Relaxed crystal structures

Rb2Sn3Br8 (C2/m), relaxed in r2SCAN+rVV10:
{"group": "C2/m", "cell": {"a": 16.364, "b": 8.265, "c": 7.73, "beta": 107.7}, "sites": [["Rb", "4i", 0.2613, 0, 0.8147], ["Sn", "2a", 0, 0, 0], ["Sn", "4h", 0, 0.2465, 0.5], ["Br", "4i", 0.1239, 0, 0.3768], ["Br", "4i", 0.393, 0, 0.5527], ["Br", "8j", 0.1056, 0.2471, 0.8858]]}

KSnBr3 (Pnma), relaxed in r2SCAN+rVV10:
{"group": "Pnma", "cell": {"a": 8.76, "b": 4.421, "c": 16.454}, "sites": [["K", "4c", 0.0855, 0.25, 0.1568], ["Sn", "4c", 0.3765, 0.25, 0.934], ["Br", "4c", 0.1946, 0.25, 0.8045], ["Br", "4c", 0.3194, 0.25, 0.5047], ["Br", "4c", 0.4644, 0.25, 0.1495]]}

KSn2Br5 (I4/mcm), relaxed in r2SCAN+rVV10:
{"group": "I4/mcm", "cell": {"a": 8.284, "c": 14.345}, "sites": [["K", "4a", 0, 0, 0.25], ["Sn", "8h", 0.1746, 0.6746, 0], ["Br", "4c", 0, 0, 0], ["Br", "16l", 0.162, 0.662, 0.3609]]}

InSn2Br5 (I4/mcm), relaxed in r2SCAN+rVV10:
{"group": "I4/mcm", "cell": {"a": 8.277, "c": 14.22}, "sites": [["In", "4a", 0, 0, 0.25], ["Sn", "8h", 0.1742, 0.6742, 0], ["Br", "4c", 0, 0, 0], ["Br", "16l", 0.1605, 0.6605, 0.3602]]}

K2SnBr6 (P21/c), relaxed in r2SCAN+rVV10:
{"group": "P2_1/c", "cell": {"a": 7.323, "b": 7.514, "c": 12.715, "beta": 124.64}, "sites": [["K", "4e", 0.2707, 0.0627, 0.7513], ["Sn", "2a", 0, 0, 0], ["Br", "4e", 0.1777, 0.0023, 0.2458], ["Br", "4e", 0.2286, 0.7123, 0.0296], ["Br", "4e", 0.3253, 0.2001, 0.0362]]}

RbSnBr3 (Pnma), relaxed in r2SCAN+rVV10:
{"group": "Pnma", "cell": {"a": 9.08, "b": 4.424, "c": 16.622}, "sites": [["Rb", "4c", 0.0846, 0.25, 0.1597], ["Sn", "4c", 0.373, 0.25, 0.9329], ["Br", "4c", 0.2078, 0.25, 0.7998], ["Br", "4c", 0.3188, 0.25, 0.4992], ["Br", "4c", 0.4619, 0.25, 0.144]]}

InSnBr3 (R3c), relaxed in r2SCAN+rVV10:
{"group": "R3c", "cell": {"a": 8.516, "c": 16.139}, "sites": [["In", "6a", 0, 0, 0], ["Sn", "6a", 0, 0, 0.2528], ["Br", "18b", 0.0882, 0.3997, 0.3139]]}

TlSn2Br5 (I4/mcm), relaxed in r2SCAN+rVV10:
{"group": "I4/mcm", "cell": {"a": 8.291, "c": 14.249}, "sites": [["Tl", "4a", 0, 0, 0.25], ["Sn", "8h", 0.1749, 0.6749, 0], ["Br", "4c", 0, 0, 0], ["Br", "16l", 0.1604, 0.6604, 0.3606]]}

MgSn3Br8 (R-3m), relaxed in r2SCAN+rVV10:
{"group": "R-3m", "cell": {"a": 4.136, "c": 77.101}, "sites": [["Mg", "3a", 0, 0, 0], ["Sn", "3b", 0, 0, 0.5], ["Sn", "6c", 0, 0, 0.0813], ["Br", "6c", 0, 0, 0.1896], ["Br", "6c", 0, 0, 0.2751], ["Br", "6c", 0, 0, 0.3513], ["Br", "6c", 0, 0, 0.4376]]}
